Relaxed crystal structures

Ca2ScTaO6 (P21/c), relaxed in r2SCAN:
{"group": "P2_1/n", "cell": {"a": 5.487, "b": 5.655, "c": 7.855, "beta": 89.95}, "sites": [["Ca", "4e", 0.9874, 0.0506, 0.2486], ["Sc", "2c", 0, 0.5, 0], ["Ta", "2b", 0.5, 0, 0], ["O", "4e", 0.0974, 0.4663, 0.2573], ["O", "4e", 0.6935, 0.2892, 0.0536], ["O", "4e", 0.2084, 0.1964, 0.9508]]}

Ba2YTaO6 (I4/m), relaxed in PBEsol:
{"group": "I4/m", "cell": {"a": 5.919, "c": 8.45}, "sites": [["Ba", "4d", 0, 0.5, 0.25], ["Y", "2a", 0, 0, 0], ["Ta", "2b", 0, 0, 0.5], ["O", "4e", 0, 0, 0.2638], ["O", "8h", 0.2298, 0.2988, 0]]}
